Relaxed structures: I41/amd TbVO4(100) on P63/mmc MoTe2(0001)

1 cell of TbVO4(100) on 4 of MoTe2(0001), with [001] along [1-100]; the film is strained by −0.5% and −2.4% in the plane and +1.1% along its normal. The learned potential PET-MAD placed the film on the substrate, for up to three pairs of terminations. DFT then relaxed up to 6 Å on each side of the interface, with the rest of the substrate held and the rest of the film rigid, and the same atoms of each slab alone.

The interface (16 Mo, 48 O, 12 Tb, 32 Te and 12 V atoms), relaxed in r2SCAN+rVV10:
120
Lattice="0 6.1415 0 -7.0916 0 0 0 0 61.44" pbc="T T F"
Te -5.324 1.024 6.794
Te -1.778 1.024 6.794
Te -3.551 4.094 6.794
Te -0.005 4.094 6.794
Mo -3.553 2.048 8.584
Mo -0.007 2.048 8.584
Mo -5.326 5.119 8.584
Mo -1.78 5.119 8.584
Te -5.325 1.024 10.378
Te -1.779 1.024 10.378
Te -3.552 4.094 10.378
Te -0.006 4.094 10.378
Te -3.546 2.047 13.856
Te 0 2.047 13.856
Te -5.319 5.118 13.856
Te -1.773 5.118 13.856
Mo -5.319 1.024 15.651
Mo -1.773 1.024 15.651
Mo -3.546 4.094 15.651
Mo 0 4.094 15.651
Te -3.546 2.047 17.446
Te 0 2.047 17.446
Te -5.319 5.118 17.446
Te -1.773 5.118 17.446
Te -5.319 1.024 20.975
Te -1.773 1.024 20.975
Te -3.546 4.094 20.975
Te 0 4.094 20.975
Mo -3.546 2.047 22.771
Mo 0 2.047 22.771
Mo -5.319 5.118 22.771
Mo -1.773 5.118 22.771
Te -5.319 1.024 24.566
Te -1.773 1.024 24.566
Te -3.546 4.094 24.566
Te 0 4.094 24.566
Te -3.546 2.024 28.054
Te -0.006 2.024 28.054
Te -5.322 5.083 28.061
Te -1.776 5.086 28.066
Mo -5.322 0.995 29.84
Mo -1.776 0.996 29.851
Mo -3.549 4.065 29.859
Mo -0.003 4.065 29.859
Te -7.087 2.012 31.625
Te -3.557 2.012 31.625
Te -5.322 5.098 31.655
Te -1.776 5.085 31.66
O -5.323 1.416 34.177
O -1.779 2.209 34.179
O -6.631 3.665 35.321
O -4.017 3.665 35.325
O -3.085 6.098 35.335
O -0.471 6.098 35.333
V -1.778 1.075 35.394
V -5.324 2.545 35.393
Tb -1.778 4.119 35.478
Tb -5.324 5.644 35.469
O -5.327 1.518 36.769
O -1.777 2.1 36.77
O -1.778 4.565 37.704
O -5.328 5.188 37.701
O -3.092 0.568 39.034
O -0.469 0.566 39.041
Tb -5.326 1.052 39.014
Tb -1.78 2.56 39.016
O -6.638 3.046 39.04
O -4.014 3.044 39.034
V -5.325 4.12 39.029
V -1.781 5.634 39.031
O -1.787 4.572 40.352
O -5.32 5.181 40.351
O -5.326 1.496 41.295
O -1.781 2.111 41.295
V -1.788 1.049 42.625
V -5.32 2.561 42.624
O -6.633 3.633 42.621
O -4.014 3.655 42.626
Tb -1.779 4.115 42.625
Tb -5.33 5.636 42.625
O -3.094 6.096 42.629
O -0.474 6.118 42.622
O -5.333 1.501 43.956
O -1.774 2.11 43.955
O -1.78 4.567 44.898
O -5.327 5.182 44.899
O -3.087 0.562 46.224
O -0.469 0.584 46.23
Tb -5.325 1.044 46.228
Tb -1.784 2.565 46.229
O -6.64 3.025 46.232
O -4.02 3.047 46.225
V -5.333 4.12 46.229
V -1.774 5.631 46.227
O -1.787 4.572 47.559
O -5.32 5.181 47.558
O -5.326 1.496 48.502
O -1.781 2.111 48.502
V -1.78 1.044 49.815
V -5.327 2.567 49.813
O -6.639 3.643 49.801
O -4.014 3.642 49.81
Tb -1.78 4.124 49.837
Tb -5.328 5.629 49.833
O -3.093 6.111 49.813
O -0.469 6.107 49.805
O -5.331 1.489 51.133
O -1.776 2.123 51.134
O -1.775 4.595 52.085
O -5.33 5.156 52.081
Tb -5.329 1.02 53.325
Tb -1.784 2.586 53.328
O -3.082 0.601 53.525
O -0.482 0.605 53.542
O -6.628 3.006 53.533
O -4.028 3.004 53.526
V -5.327 4.136 53.477
V -1.781 5.613 53.481
O -1.787 4.458 54.671
O -5.324 5.289 54.667

The strained slab of I41/amd TbVO4(100) alone (48 O, 12 Tb and 12 V atoms), relaxed in r2SCAN+rVV10:
72
Lattice="0 6.1415 0 -7.0916 0 0 0 0 33.6" pbc="T T F"
O -5.329 1.387 6.529
O -1.783 2.201 6.53
V -1.783 1.06 7.731
V -5.328 2.527 7.729
O -6.632 3.656 7.684
O -4.026 3.657 7.685
O -3.086 6.073 7.688
O -0.48 6.072 7.685
Tb -1.783 4.089 7.876
Tb -5.329 5.64 7.875
O -5.33 1.516 9.126
O -1.781 2.073 9.127
O -1.781 4.545 10.085
O -5.33 5.185 10.084
O -3.095 0.555 11.409
O -0.471 0.554 11.415
Tb -5.329 1.046 11.384
Tb -1.783 2.543 11.385
O -6.641 3.036 11.416
O -4.016 3.034 11.409
V -5.328 4.109 11.407
V -1.784 5.622 11.407
O -1.789 4.561 12.725
O -5.322 5.171 12.724
O -5.328 1.486 13.668
O -1.783 2.1 13.668
V -1.79 1.039 14.998
V -5.322 2.55 14.997
O -6.635 3.623 14.994
O -4.016 3.644 14.999
Tb -1.781 4.105 14.998
Tb -5.332 5.625 14.998
O -3.096 6.085 15.002
O -0.476 6.107 14.995
O -5.335 1.49 16.329
O -1.776 2.1 16.328
O -1.782 4.556 17.271
O -5.328 5.171 17.272
O -3.089 0.552 18.597
O -0.471 0.574 18.603
Tb -5.327 1.034 18.601
Tb -1.786 2.554 18.602
O -6.642 3.015 18.605
O -4.022 3.036 18.598
V -5.335 4.109 18.602
V -1.776 5.621 18.6
O -1.789 4.561 19.932
O -5.322 5.171 19.931
O -5.328 1.486 20.875
O -1.783 2.1 20.875
V -1.782 1.033 22.188
V -5.329 2.557 22.186
O -6.641 3.632 22.174
O -4.016 3.631 22.183
Tb -1.782 4.113 22.21
Tb -5.33 5.619 22.206
O -3.095 6.101 22.186
O -0.471 6.096 22.178
O -5.333 1.478 23.506
O -1.778 2.113 23.507
O -1.777 4.584 24.458
O -5.332 5.145 24.454
Tb -5.331 1.009 25.698
Tb -1.786 2.575 25.701
V -5.329 4.125 25.85
O -3.084 0.591 25.898
O -0.484 0.594 25.915
O -6.63 2.995 25.907
O -4.03 2.993 25.898
V -1.783 5.602 25.854
O -1.789 4.448 27.044
O -5.326 5.278 27.041
